Relaxed point defects in InAl3N4 (Pmn21)

Each is one defect in a periodic cell, named by the atoms that it adds and removes. Nearby atoms may have rearranged, and its site needn't be the most stable one. Unless it was free, the lattice is the bulk crystal's, which may come from another functional.

Al in place of one N atom (Al25In8N31, charge +4), loosely relaxed in r2SCAN:
64
Lattice="6.4171 5.5466 -5.1783 6.4171 -5.5466 -5.1783 -6.4171 5.5466 -5.1783" pbc="T T T"
N 6.419 4.616 -13.309
Al 4.819 3.635 -12.888
Al 8.036 3.66 -12.926
In 3.197 6.476 -12.933
Al 1.819 1.741 -11.36
N 6.428 1.083 -11.058
N 4.637 3.591 -11.018
N 8.148 3.588 -11.05
N 1.759 9.185 -11.036
N 3.307 0.806 -10.925
N 1.636 3.533 -10.856
N 3.218 6.394 -10.758
N 9.604 0.852 -10.73
Al 4.807 1.843 -10.364
Al 8.011 1.857 -10.345
Al 3.199 4.523 -10.279
In 6.407 4.538 -10.286
Al 1.642 7.448 -10.346
In 0.033 10.176 -10.311
Al 0.529 2.511 -9.397
N -1.192 1.929 -8.518
N 4.876 1.929 -8.462
N 7.881 1.93 -8.464
N -1.368 7.479 -8.501
N 1.508 7.465 -8.466
N 3.19 -1.059 -8.448
N 9.637 -1.114 -8.366
N 3.233 4.435 -8.386
N 0.094 4.5 -8.264
N 6.406 -0.847 -8.109
N 6.427 4.666 -8.114
Al 4.784 -1.826 -7.754
Al 7.999 -1.77 -7.754
In 3.015 1.016 -7.843
Al 6.38 1.044 -7.785
Al 0.069 6.544 -7.766
In 3.222 6.482 -7.755
Al -1.562 3.627 -7.711
Al 4.831 3.67 -7.713
Al 8.028 3.66 -7.731
Al -0.059 0.789 -7.51
Al 1.729 3.866 -7.509
N 4.675 -1.945 -5.867
N 6.431 1.248 -5.906
N -1.723 3.572 -5.854
N 4.679 3.677 -5.834
N 6.474 -4.34 -5.746
N 0.023 1.083 -5.704
N 1.742 3.605 -5.697
N 3.208 0.877 -5.53
In 6.306 -0.704 -5.337
Al 4.702 -3.697 -5.234
Al 3.184 -1.033 -5.202
Al 4.816 1.935 -5.202
Al -3.191 4.543 -5.176
Al -1.621 1.852 -5.111
In -0.043 4.645 -5.117
Al 3.238 4.561 -5.074
Al 1.635 1.842 -5.047
N 3.26 -1.278 -3.311
N -1.465 1.961 -3.236
N 1.548 1.893 -2.985
In 3.454 0.728 -2.815
Al -0.071 0.957 -2.584

Al in place of one N atom (Al25In8N31, charge +6), loosely relaxed in r2SCAN:
64
Lattice="6.4171 5.5466 -5.1783 6.4171 -5.5466 -5.1783 -6.4171 5.5466 -5.1783" pbc="T T T"
N 6.415 4.544 -13.485
Al 4.761 3.694 -12.994
Al 8.07 3.694 -12.994
N 6.417 1.209 -11.058
N 4.674 3.672 -11.12
N 8.157 3.672 -11.12
N 1.831 9.18 -11.127
N 1.756 3.647 -11.03
N 3.203 6.458 -10.821
N 3.2 0.924 -10.72
N 9.633 0.923 -10.72
Al 4.773 1.959 -10.364
Al 8.06 1.959 -10.364
Al 3.232 4.608 -10.405
In 6.416 4.629 -10.398
Al 1.636 7.452 -10.378
Al 1.583 1.914 -10.342
N 3.251 -1.134 -8.51
N 9.58 -1.134 -8.511
N 4.944 1.982 -8.488
N 7.887 1.981 -8.488
N 3.37 4.536 -8.537
N -1.524 7.483 -8.496
N 1.522 7.483 -8.496
N -1.376 2.022 -8.364
N 1.372 2.022 -8.364
N 6.416 4.746 -8.218
N 6.416 -0.823 -8.089
Al -0.002 0.743 -7.91
Al 4.809 -1.879 -7.755
Al 8.022 -1.879 -7.756
In 3.287 0.837 -7.801
In 9.544 0.836 -7.8
Al 6.416 1.096 -7.753
Al 4.916 3.734 -7.81
Al 7.915 3.734 -7.81
Al -2.275 3.466 -7.693
Al 2.272 3.466 -7.694
In -3.235 6.502 -7.721
In 3.233 6.502 -7.721
Al -0.001 6.993 -7.686
Al -0.002 2.819 -6.841
N -0.001 1.179 -5.952
N -1.564 3.625 -5.988
N 1.56 3.625 -5.99
N 4.658 -1.899 -5.852
N 6.416 1.229 -5.863
N 4.584 3.633 -5.949
N 6.416 -4.403 -5.823
N 3.211 0.912 -5.643
In 6.416 -0.833 -5.538
In 6.416 4.607 -5.313
Al 4.832 -3.632 -5.164
Al 3.182 -0.938 -5.227
Al 4.778 1.906 -5.199
Al -3.204 4.617 -5.185
Al 3.201 4.617 -5.187
Al -1.662 1.797 -5.097
Al 1.659 1.796 -5.097
In -0.001 4.874 -5.01
N 3.044 -1.011 -3.359
N -1.459 1.957 -3.277
N 1.456 1.956 -3.277
Al -0.002 1.033 -2.56

Al in place of one N atom (Al25In8N31, charge -2), loosely relaxed in r2SCAN:
64
Lattice="6.4171 5.5466 -5.1783 6.4171 -5.5466 -5.1783 -6.4171 5.5466 -5.1783" pbc="T T T"
N 6.416 4.739 -13.302
Al 4.774 3.808 -12.91
Al 8.057 3.808 -12.91
N 1.798 3.55 -11.168
N 4.661 3.668 -11.043
N 8.171 3.668 -11.043
N 1.712 9.197 -11.044
N 6.416 1.311 -10.936
N 3.24 0.868 -10.78
N 9.592 0.868 -10.78
N 3.149 6.391 -10.715
Al 1.631 1.862 -10.366
Al 4.778 1.924 -10.32
Al 8.054 1.924 -10.32
Al 3.159 4.522 -10.331
In 6.416 4.64 -10.346
Al 1.563 7.442 -10.348
In -0.001 10.202 -10.299
N 3.232 -1.087 -8.455
N 9.599 -1.087 -8.455
N -1.558 1.818 -8.46
N 1.555 1.818 -8.46
N 4.948 1.936 -8.458
N 7.883 1.936 -8.458
N 3.343 4.351 -8.464
N -1.502 7.703 -8.489
N 1.499 7.703 -8.489
N 6.416 -0.917 -8.291
N 6.415 4.665 -8.164
Al -0.002 4.77 -8.232
Al 4.81 -1.93 -7.85
Al 8.022 -1.93 -7.85
Al 6.416 0.966 -7.855
In -3.05 6.379 -7.797
In 3.048 6.38 -7.797
In 3.287 0.872 -7.716
In 9.544 0.871 -7.717
Al -0.002 1.058 -7.74
Al -1.849 3.509 -7.67
Al 1.845 3.509 -7.671
Al 4.886 3.664 -7.733
Al 7.945 3.664 -7.733
Al -0.001 6.965 -7.667
N 4.616 -1.997 -5.989
N 6.416 1.204 -5.995
N 4.703 3.651 -5.866
N 6.416 -4.423 -5.834
N -0.001 1.137 -5.836
N -1.868 3.508 -5.761
N 1.865 3.507 -5.762
N 3.266 0.845 -5.536
In -0.002 4.64 -5.52
In 6.416 -0.927 -5.421
Al 4.784 -3.685 -5.188
Al 3.255 -1.025 -5.153
Al 4.852 1.896 -5.169
Al -1.641 1.805 -5.103
Al 1.638 1.805 -5.103
Al -3.238 4.561 -5.144
Al 3.236 4.56 -5.144
N 3.07 -1.197 -3.286
N -1.503 1.829 -3.246
N 1.501 1.829 -3.246
Al -0.001 0.964 -2.548

Al in place of one N atom (Al25In8N31, charge -4), loosely relaxed in r2SCAN:
64
Lattice="6.4171 5.5466 -5.1783 6.4171 -5.5466 -5.1783 -6.4171 5.5466 -5.1783" pbc="T T T"
N 6.416 4.717 -13.294
Al 4.744 3.812 -12.9
Al 8.087 3.811 -12.9
N 6.415 1.819 -11.131
N 1.819 3.483 -11.09
N 1.717 9.24 -11.054
N 4.571 3.742 -11.049
N 8.26 3.74 -11.049
N 9.572 0.85 -10.79
N 3.259 0.85 -10.79
N 3.109 6.372 -10.717
Al 1.637 1.809 -10.362
Al 4.787 1.96 -10.361
Al 8.043 1.958 -10.361
In 6.416 4.539 -10.398
Al 1.576 7.483 -10.376
Al 3.11 4.527 -10.301
In -0.001 10.186 -10.29
N 3.274 -1.096 -8.456
N 9.556 -1.096 -8.458
N -1.546 1.768 -8.472
N 1.543 1.766 -8.472
N 4.957 1.939 -8.482
N 7.873 1.939 -8.483
N 3.335 4.345 -8.456
N -1.539 7.737 -8.538
N 1.535 7.736 -8.538
N 6.416 4.65 -8.195
Al -0.001 4.826 -8.226
Al 4.822 -1.953 -7.759
Al 8.009 -1.953 -7.76
N 6.415 -0.949 -7.782
Al 6.415 0.944 -7.838
In -3.014 6.366 -7.799
In 3.011 6.366 -7.799
In 3.307 0.87 -7.716
In 9.524 0.87 -7.718
Al -0.001 1.025 -7.722
Al -1.832 3.473 -7.688
Al 1.83 3.471 -7.691
Al 4.883 3.665 -7.739
Al 7.948 3.665 -7.738
Al -0.002 7.074 -7.729
N 6.416 1.308 -5.985
N 6.416 -4.451 -5.853
N 4.595 -2.064 -5.911
N -1.955 3.379 -5.853
N 1.957 3.375 -5.857
N 4.7 3.693 -5.875
N -0.001 1.082 -5.824
In 6.415 -0.907 -5.464
N 3.307 0.823 -5.536
In 0.001 4.723 -5.478
Al 4.778 -3.737 -5.184
Al 4.839 1.936 -5.197
Al -3.175 4.534 -5.159
Al 3.173 4.533 -5.16
Al 3.304 -1.021 -5.121
Al -1.649 1.768 -5.112
Al 1.647 1.767 -5.112
N 3.08 -1.203 -3.276
N -1.511 1.819 -3.244
N 1.507 1.819 -3.245
Al -0.002 0.945 -2.57

Al in place of one N atom (Al25In8N31, charge +3, atomic moments summing to 0.5 μB), loosely relaxed in r2SCAN:
64
Lattice="6.4171 5.5466 -5.1783 6.4171 -5.5466 -5.1783 -6.4171 5.5466 -5.1783" pbc="T T T"
N 6.399 4.586 -13.3
Al 4.785 3.655 -12.891
Al 8.045 3.664 -12.929
In 3.228 6.492 -12.941
Al 1.859 1.756 -11.46
N 6.429 1.15 -11.005
N 1.68 3.549 -10.958
N 4.631 3.596 -11.013
N 8.161 3.595 -11.049
N 1.75 9.175 -11.028
N 3.312 0.799 -10.948
N 3.219 6.403 -10.759
N 9.633 0.877 -10.715
Al 4.792 1.85 -10.337
Al 8.025 1.873 -10.316
Al 3.194 4.535 -10.296
In 6.41 4.521 -10.289
Al 1.627 7.433 -10.342
In 0.022 10.156 -10.301
Al 0.676 2.29 -9.389
N 3.215 -1.107 -8.455
N -1.146 1.932 -8.495
N -1.4 7.532 -8.5
N 1.503 7.48 -8.459
N 9.625 -1.093 -8.403
N 4.849 1.91 -8.435
N 7.874 1.917 -8.438
N 3.198 4.453 -8.403
N 6.4 -0.853 -8.161
N 6.411 4.645 -8.12
N -0.043 4.773 -8.128
Al 4.809 -1.831 -7.751
Al 7.991 -1.743 -7.771
In 2.978 0.961 -7.823
Al 6.368 1.012 -7.764
Al 8.016 3.646 -7.719
Al -1.54 3.655 -7.707
Al 4.788 3.663 -7.722
In 3.209 6.486 -7.742
Al 0.032 6.635 -7.716
Al 1.599 3.904 -7.624
Al -0.004 0.76 -7.484
N 4.7 -1.93 -5.865
N 6.429 1.183 -5.882
N -1.728 3.561 -5.85
N 6.52 -4.365 -5.763
N 1.729 3.611 -5.777
N 4.673 3.667 -5.845
N 0.018 1.071 -5.677
N 3.217 0.869 -5.484
Al 4.752 -3.671 -5.221
Al 3.203 -1.041 -5.2
In 6.351 -0.768 -5.178
Al 4.828 1.923 -5.202
Al -3.191 4.533 -5.175
In -0.044 4.67 -5.163
Al -1.622 1.853 -5.1
Al 1.634 1.86 -5.07
Al 3.22 4.563 -5.116
N 3.246 -1.305 -3.306
N -1.463 1.946 -3.223
N 1.549 1.891 -3.026
In 3.479 0.708 -2.858
Al -0.065 0.937 -2.607

Al in place of one N atom (Al25In8N31, charge +1, atomic moments summing to 0.4 μB), loosely relaxed in r2SCAN:
64
Lattice="6.4171 5.5466 -5.1783 6.4171 -5.5466 -5.1783 -6.4171 5.5466 -5.1783" pbc="T T T"
N 6.387 4.551 -13.275
Al 4.77 3.655 -12.9
Al 8.052 3.664 -12.928
In 3.242 6.48 -12.935
Al 1.851 1.895 -11.322
N 1.793 3.761 -11.224
N 3.328 0.805 -11.003
N 6.43 1.203 -10.992
N 4.648 3.61 -11.009
N 8.186 3.602 -11.044
N 1.739 9.169 -11.017
N 9.639 0.896 -10.727
N 3.232 6.444 -10.749
Al 4.775 1.857 -10.332
Al 8.038 1.88 -10.305
In 6.426 4.499 -10.259
In 0.059 4.641 -10.292
Al 3.202 4.573 -10.331
Al 1.608 7.417 -10.342
In 0.014 10.174 -10.295
Al 0.739 2.054 -9.201
N 3.222 -1.128 -8.467
N 9.668 -1.069 -8.481
N -1.172 1.875 -8.451
N -1.427 7.543 -8.501
N 1.491 7.485 -8.457
N 4.821 1.894 -8.424
N 7.863 1.905 -8.423
N 3.183 4.464 -8.422
N 6.386 -0.849 -8.241
N 6.41 4.633 -8.11
N -0.096 4.845 -8.058
Al 8.014 -1.707 -7.88
Al 4.824 -1.824 -7.756
In 2.888 0.951 -7.843
Al 6.35 0.983 -7.75
Al -1.529 3.645 -7.714
Al 8.015 3.636 -7.708
Al 4.767 3.655 -7.733
Al 1.532 3.846 -7.701
In 3.203 6.487 -7.746
Al 0.002 6.669 -7.707
Al 0.008 0.713 -7.389
N 4.719 -1.914 -5.867
N 6.425 1.113 -5.862
N -1.736 3.562 -5.855
N 4.685 3.641 -5.862
N 6.464 -4.383 -5.808
N 1.73 3.627 -5.794
N -0.003 1.05 -5.596
N 3.213 0.866 -5.451
Al 4.782 -3.655 -5.22
Al 3.232 -1.031 -5.191
Al 4.835 1.888 -5.198
Al -3.196 4.549 -5.184
Al 3.235 4.569 -5.167
In -0.048 4.696 -5.229
Al -1.626 1.872 -5.075
Al 1.631 1.87 -5.073
N 3.241 -1.325 -3.302
N -1.462 1.949 -3.209
N 1.541 1.909 -3.027
In 3.43 0.72 -2.847
Al -0.048 0.946 -2.588

Al in place of one N atom (Al25In8N31, charge +5, atomic moments summing to 0.4 μB), loosely relaxed in r2SCAN:
64
Lattice="6.4171 5.5466 -5.1783 6.4171 -5.5466 -5.1783 -6.4171 5.5466 -5.1783" pbc="T T T"
N 6.415 4.552 -13.477
Al 4.774 3.679 -12.992
Al 8.057 3.679 -12.992
N 6.416 1.198 -11.08
N 4.679 3.665 -11.117
N 8.153 3.665 -11.117
N 1.809 9.179 -11.109
N 1.742 3.657 -11.01
N 3.207 6.459 -10.819
N 3.203 0.916 -10.73
N 9.63 0.916 -10.73
Al 1.586 1.908 -10.356
Al 4.787 1.948 -10.365
Al 8.045 1.947 -10.366
Al 3.239 4.61 -10.417
In 6.416 4.634 -10.39
Al 1.629 7.444 -10.382
N 3.247 -1.13 -8.497
N 9.584 -1.13 -8.497
N 4.956 1.966 -8.484
N 7.875 1.967 -8.485
N 3.386 4.54 -8.543
N -1.518 7.477 -8.498
N 1.515 7.477 -8.499
N -1.383 2.002 -8.38
N 1.381 2.002 -8.381
N 6.415 4.734 -8.212
N 6.415 -0.828 -8.117
Al -0.001 0.75 -7.907
In 3.27 0.867 -7.802
In 9.561 0.867 -7.802
Al -2.138 3.572 -7.796
Al 2.135 3.572 -7.796
Al 4.903 3.714 -7.797
Al 7.928 3.714 -7.797
Al 4.832 -1.852 -7.732
Al 7.998 -1.852 -7.732
Al 6.416 1.053 -7.73
In -3.243 6.515 -7.733
In 3.24 6.516 -7.733
Al -0.001 6.85 -7.738
Al -0.001 2.845 -6.86
N -0.001 1.195 -5.959
N -1.582 3.624 -6.002
N 1.579 3.624 -6.002
N 4.605 3.633 -5.931
N 6.416 -4.404 -5.836
N 4.672 -1.89 -5.832
N 6.416 1.188 -5.847
N 3.208 0.913 -5.641
In 6.416 4.61 -5.305
Al 4.829 -3.639 -5.177
Al 3.176 -0.936 -5.239
In 6.415 -0.847 -5.228
Al 4.785 1.898 -5.203
Al -3.204 4.603 -5.187
Al 3.201 4.603 -5.186
Al -1.667 1.821 -5.108
Al 1.664 1.821 -5.109
In -0.002 4.867 -5.023
N 3.028 -1.007 -3.365
N -1.453 1.973 -3.28
N 1.451 1.973 -3.28
Al -0.001 1.031 -2.57

Al in place of one N atom (Al25In8N31, charge -1, atomic moments summing to 0.5 μB), loosely relaxed in r2SCAN:
64
Lattice="6.4171 5.5466 -5.1783 6.4171 -5.5466 -5.1783 -6.4171 5.5466 -5.1783" pbc="T T T"
N 6.415 4.724 -13.32
Al 4.781 3.782 -12.917
Al 8.05 3.782 -12.917
N 1.812 3.554 -11.172
N 8.156 3.648 -11.05
N 4.676 3.647 -11.05
N 1.715 9.182 -11.039
N 6.416 1.261 -10.931
N 3.228 0.867 -10.771
N 9.604 0.867 -10.77
N 3.162 6.394 -10.726
Al 1.625 1.876 -10.364
Al 1.57 7.427 -10.351
Al 4.772 1.912 -10.313
Al 8.06 1.912 -10.313
Al 3.178 4.525 -10.343
In 6.416 4.643 -10.339
In -0.001 10.204 -10.319
N 3.213 -1.093 -8.458
N 9.618 -1.093 -8.458
N -1.537 1.875 -8.451
N 1.533 1.875 -8.45
N 4.946 1.931 -8.453
N 7.886 1.931 -8.453
N 3.37 4.376 -8.471
N -1.494 7.634 -8.472
N 1.491 7.634 -8.473
N 6.415 -0.913 -8.283
Al -0.002 4.744 -8.244
N 6.416 4.668 -8.158
Al 4.802 -1.921 -7.851
Al 8.029 -1.921 -7.851
Al 6.416 0.968 -7.847
In -3.118 6.399 -7.787
In 3.115 6.399 -7.787
In 3.267 0.876 -7.727
In 9.564 0.876 -7.727
Al -0.002 1.051 -7.742
Al -1.908 3.552 -7.662
Al 1.905 3.552 -7.663
Al 4.897 3.661 -7.73
Al 7.935 3.661 -7.73
Al -0.001 6.972 -7.613
N 4.602 -1.992 -5.994
N 6.416 1.197 -5.983
N 4.7 3.636 -5.861
N 6.416 -4.415 -5.833
N -0.001 1.134 -5.845
N -1.855 3.525 -5.768
N 1.853 3.525 -5.77
In 6.416 -0.934 -5.472
N 3.253 0.848 -5.548
In -0.001 4.623 -5.455
Al 4.79 -3.671 -5.185
Al 3.236 -1.022 -5.165
Al 4.844 1.88 -5.173
Al -1.634 1.808 -5.117
Al 1.631 1.808 -5.117
Al -3.246 4.562 -5.143
Al 3.244 4.561 -5.143
N 3.045 -1.171 -3.293
N -1.489 1.849 -3.26
N 1.486 1.849 -3.26
Al -0.001 0.97 -2.55

In in place of one N atom (Al24In9N31, charge +2), loosely relaxed in r2SCAN:
64
Lattice="6.4171 5.5466 -5.1783 6.4171 -5.5466 -5.1783 -6.4171 5.5466 -5.1783" pbc="T T T"
N 6.408 4.733 -13.447
Al 4.837 3.71 -12.91
Al 8.013 3.692 -12.931
In 3.224 6.458 -12.919
N 8.231 3.531 -11.057
N 6.409 1.104 -11.017
N 1.759 3.676 -11.022
N 4.749 3.678 -11.001
N 1.798 9.137 -11.027
N 9.562 0.806 -10.833
N 3.226 0.938 -10.717
N 3.115 6.421 -10.717
Al 1.708 1.957 -10.398
Al 8.013 1.822 -10.342
Al 4.847 1.898 -10.315
Al 3.239 4.572 -10.316
In -0.006 4.654 -10.338
Al 1.562 7.408 -10.319
In 6.577 4.528 -10.165
Al -0.114 0.957 -8.906
N -1.605 2 -8.658
N 7.891 1.918 -8.455
N 1.435 7.496 -8.45
N 3.196 -1.104 -8.437
N 9.629 -1.124 -8.436
N 1.423 1.91 -8.447
N 4.949 1.919 -8.438
N 3.186 4.383 -8.431
N -1.448 7.499 -8.417
N 6.432 -0.875 -8.176
N -0.004 4.662 -8.144
N 6.41 4.645 -7.985
Al 4.823 -1.824 -7.772
Al 6.425 0.991 -7.753
Al -1.617 3.671 -7.762
In 3.149 6.425 -7.811
Al 8.024 -1.826 -7.711
In 3.216 0.908 -7.728
Al 4.769 3.634 -7.737
Al 8.069 3.634 -7.727
Al 1.578 3.666 -7.743
In -3.116 6.404 -7.68
Al 0.004 6.541 -7.721
In 0.058 1.253 -6.428
N 4.689 -1.875 -5.924
N 6.431 1.131 -5.864
N 4.595 3.55 -5.858
N -1.823 3.745 -5.864
N 1.705 3.477 -5.824
N 6.394 -4.435 -5.683
N 3.36 0.836 -5.544
In 6.397 4.446 -5.393
Al 4.61 -3.604 -5.328
Al 3.227 -1.01 -5.162
In -0.019 4.624 -5.17
Al 4.878 1.844 -5.124
Al -1.917 2.048 -5.097
Al 3.188 4.533 -5.149
Al -3.251 4.641 -5.122
Al 1.979 1.861 -4.883
N 3.2 -1.118 -3.27
N -1.472 1.932 -3.256
N 1.516 1.92 -3.107
Al -0.002 0.994 -2.524

In in place of one N atom (Al24In9N31, charge +4), loosely relaxed in r2SCAN:
64
Lattice="6.4171 5.5466 -5.1783 6.4171 -5.5466 -5.1783 -6.4171 5.5466 -5.1783" pbc="T T T"
N 6.415 4.624 -13.511
Al 4.823 3.672 -12.958
Al 8.008 3.673 -12.957
N 4.697 3.655 -11.054
N 8.134 3.656 -11.053
N 1.837 9.102 -11.073
N 6.416 1.13 -11.043
N 1.747 3.649 -11.011
N 3.254 0.878 -10.728
N 9.578 0.88 -10.733
N 3.158 6.402 -10.75
Al 1.728 1.927 -10.394
Al 4.848 1.898 -10.336
Al 7.984 1.899 -10.335
Al 3.224 4.558 -10.332
In 6.416 4.646 -10.305
In -0.003 4.656 -10.339
Al 1.57 7.378 -10.336
Al 0 0.819 -8.897
N 3.226 -1.156 -8.459
N 9.603 -1.158 -8.462
N 4.95 1.92 -8.46
N 7.883 1.919 -8.46
N -1.471 7.465 -8.457
N 1.466 7.466 -8.456
N -1.443 1.908 -8.43
N 1.444 1.909 -8.427
N 3.207 4.415 -8.449
N -0.001 4.66 -8.155
N 6.415 -0.879 -8.137
N 6.416 4.666 -8.097
In 3.236 0.881 -7.765
In 9.598 0.882 -7.767
Al 6.417 0.999 -7.753
Al 4.78 3.641 -7.775
Al 8.052 3.641 -7.775
Al -1.616 3.709 -7.802
Al 1.615 3.713 -7.802
Al 4.823 -1.837 -7.694
Al 8.007 -1.837 -7.692
In -3.136 6.403 -7.694
In 3.134 6.406 -7.698
Al -0.001 6.54 -7.749
In 0.013 1.702 -6.519
N 6.418 1.127 -5.867
N -1.676 3.54 -5.867
N 1.673 3.537 -5.867
N 4.577 3.555 -5.894
N 4.666 -1.897 -5.835
N 6.416 -4.48 -5.649
N 3.258 0.856 -5.57
In 6.416 4.36 -5.395
Al 4.686 -3.617 -5.217
Al 3.19 -0.988 -5.153
Al 4.848 1.83 -5.159
Al -3.205 4.575 -5.155
Al 3.205 4.582 -5.156
In 0 4.704 -5.114
Al -2.045 2.021 -4.861
Al 2.059 2.031 -4.851
N 3.209 -1.133 -3.269
N -1.487 1.912 -3.133
N 1.485 1.912 -3.13
Al -0.002 0.971 -2.483

In in place of one N atom (Al24In9N31, charge +6), loosely relaxed in r2SCAN:
64
Lattice="6.4171 5.5466 -5.1783 6.4171 -5.5466 -5.1783 -6.4171 5.5466 -5.1783" pbc="T T T"
N 6.413 4.58 -13.477
Al 4.774 3.692 -12.982
Al 8.053 3.688 -12.986
N 1.846 9.171 -11.174
N 6.414 1.171 -11.06
N 4.679 3.664 -11.11
N 8.148 3.663 -11.114
N 1.758 3.651 -11.038
N 3.219 6.465 -10.809
N 3.199 0.927 -10.736
N 9.632 0.931 -10.738
Al 4.769 1.946 -10.373
Al 8.061 1.946 -10.373
Al 3.228 4.593 -10.374
In 6.415 4.669 -10.434
Al 1.638 7.452 -10.377
Al 1.607 1.92 -10.336
N 3.236 -1.17 -8.514
N 9.594 -1.16 -8.507
N 4.941 1.984 -8.489
N 7.893 1.985 -8.487
N 3.361 4.499 -8.518
N -1.518 7.487 -8.501
N 1.51 7.483 -8.499
N -1.481 1.994 -8.393
N 1.497 1.992 -8.381
N 6.42 4.785 -8.247
N 6.413 -0.827 -8.045
Al 4.968 3.766 -7.871
Al 7.87 3.762 -7.856
Al 4.794 -1.911 -7.752
Al 8.034 -1.907 -7.751
Al 0.003 0.795 -7.821
In 3.331 0.753 -7.792
In 9.504 0.765 -7.78
Al 6.416 1.108 -7.748
In -3.228 6.476 -7.743
In 3.223 6.47 -7.748
Al -0.004 6.979 -7.688
Al -2.541 3.314 -7.51
Al 2.592 3.296 -7.458
In 0.019 3.282 -7.33
N -0.003 1.192 -5.952
N 4.535 3.617 -6.014
N 4.65 -1.894 -5.861
N 6.412 1.231 -5.862
N -1.673 3.663 -5.905
N 1.665 3.665 -5.887
N 6.416 -4.392 -5.817
N 3.188 0.921 -5.639
In 6.414 -0.838 -5.536
In 6.407 4.626 -5.306
Al 4.809 -3.627 -5.166
Al 3.178 -0.95 -5.203
Al 4.768 1.903 -5.202
Al -3.224 4.641 -5.175
Al 3.211 4.651 -5.166
Al -1.605 1.83 -5.124
Al 1.595 1.828 -5.118
In -0.009 4.841 -4.957
N 3.049 -1.04 -3.345
N -1.463 1.944 -3.282
N 1.46 1.946 -3.278
Al -0.001 1.055 -2.555

In in place of one N atom (Al24In9N31, charge -2), loosely relaxed in r2SCAN:
64
Lattice="6.4171 5.5466 -5.1783 6.4171 -5.5466 -5.1783 -6.4171 5.5466 -5.1783" pbc="T T T"
N 6.415 4.749 -13.298
Al 4.769 3.829 -12.907
Al 8.061 3.829 -12.908
N 1.813 3.538 -11.177
N 4.661 3.676 -11.043
N 8.17 3.676 -11.044
N 1.71 9.2 -11.045
N 6.415 1.324 -10.927
N 3.242 0.868 -10.781
N 9.589 0.868 -10.781
N 3.142 6.39 -10.71
Al 1.633 1.857 -10.364
Al 4.772 1.931 -10.321
Al 8.058 1.931 -10.321
Al 3.156 4.52 -10.325
In 6.416 4.641 -10.342
Al 1.56 7.447 -10.343
In -0.002 10.202 -10.294
N 3.236 -1.081 -8.46
N 9.594 -1.082 -8.46
N -1.572 1.803 -8.455
N 1.568 1.804 -8.455
N 4.945 1.938 -8.462
N 7.885 1.937 -8.462
N 3.354 4.341 -8.463
N -1.504 7.733 -8.489
N 1.501 7.733 -8.489
N 6.415 -0.923 -8.265
N 6.415 4.663 -8.163
In -0.004 4.777 -8.241
Al 4.792 -1.947 -7.857
Al 8.038 -1.947 -7.857
Al 6.415 0.98 -7.866
In -3.028 6.37 -7.799
In 3.026 6.372 -7.798
In 3.301 0.865 -7.708
In 9.528 0.864 -7.709
Al -0.002 1.066 -7.736
Al -1.887 3.48 -7.66
Al 1.881 3.481 -7.662
Al 4.894 3.663 -7.73
Al 7.936 3.663 -7.73
Al -0.001 7.026 -7.655
N 4.601 -2.009 -5.999
N 6.416 1.225 -6.011
N 4.704 3.653 -5.866
N 6.416 -4.422 -5.829
N -0.001 1.138 -5.833
N -1.87 3.503 -5.752
N 1.867 3.503 -5.754
In 6.415 -0.926 -5.543
N 3.273 0.843 -5.53
In -0.002 4.64 -5.461
Al 4.781 -3.69 -5.186
Al 4.855 1.9 -5.164
Al 3.258 -1.027 -5.147
Al -1.644 1.797 -5.1
Al 1.64 1.797 -5.1
Al -3.241 4.563 -5.146
Al 3.238 4.563 -5.146
N 3.058 -1.207 -3.285
N -1.508 1.816 -3.244
N 1.505 1.816 -3.245
Al -0.001 0.958 -2.544

In in place of one N atom (Al24In9N31, charge -4), loosely relaxed in r2SCAN:
64
Lattice="6.4171 5.5466 -5.1783 6.4171 -5.5466 -5.1783 -6.4171 5.5466 -5.1783" pbc="T T T"
N 6.417 4.706 -13.3
Al 4.74 3.813 -12.909
Al 8.094 3.813 -12.909
N 6.417 1.775 -11.129
N 1.832 3.453 -11.104
N 4.581 3.723 -11.06
N 8.254 3.722 -11.06
N 1.716 9.221 -11.065
N 3.264 0.83 -10.8
N 9.57 0.829 -10.801
N 3.106 6.348 -10.72
Al 1.641 1.783 -10.371
Al 4.786 1.942 -10.37
Al 8.048 1.942 -10.37
In 6.417 4.526 -10.402
Al 1.573 7.464 -10.383
Al 3.114 4.501 -10.306
In 0 10.164 -10.295
N -1.538 7.748 -8.551
N 1.537 7.748 -8.552
N 3.281 -1.109 -8.468
N 9.553 -1.11 -8.468
N -1.556 1.737 -8.478
N 1.556 1.736 -8.477
N 4.959 1.917 -8.493
N 7.875 1.918 -8.494
N 3.347 4.313 -8.464
N 6.417 4.628 -8.204
In 0.001 4.811 -8.211
Al 6.417 0.922 -7.863
Al 4.81 -1.988 -7.772
Al 8.023 -1.988 -7.772
N 6.417 -0.985 -7.785
In -2.988 6.337 -7.811
In 2.986 6.338 -7.812
In 3.32 0.844 -7.719
In 9.514 0.843 -7.721
Al 0 1.013 -7.729
Al -1.867 3.425 -7.688
Al 1.868 3.425 -7.689
Al 4.893 3.641 -7.747
Al 7.941 3.642 -7.747
Al 0 7.111 -7.741
N 6.417 1.297 -6.013
N 6.417 -4.473 -5.858
N 4.585 -2.093 -5.926
N -1.954 3.358 -5.851
N 1.956 3.356 -5.853
N 4.701 3.674 -5.886
N 0 1.066 -5.831
In 6.417 -0.934 -5.544
N 3.312 0.801 -5.54
In 0.001 4.7 -5.393
Al 4.776 -3.763 -5.193
Al 4.845 1.917 -5.204
Al -3.177 4.517 -5.168
Al 3.177 4.517 -5.169
Al 3.304 -1.046 -5.126
Al -1.651 1.742 -5.115
Al 1.65 1.741 -5.115
N 3.071 -1.235 -3.286
N -1.514 1.788 -3.25
N 1.513 1.788 -3.251
Al 0 0.918 -2.574
